Relaxed crystal structures

PuSb3 (C2/m), relaxed in r2SCAN:
{"group": "C2/m", "cell": {"a": 11.235, "b": 6.494, "c": 5.976, "beta": 93.34}, "sites": [["Pu", "4i", 0.1621, 0, 0.2491], ["Sb", "4i", 0.3249, 0, 0.7623], ["Sb", "8j", 0.0915, 0.2372, 0.7429]]}
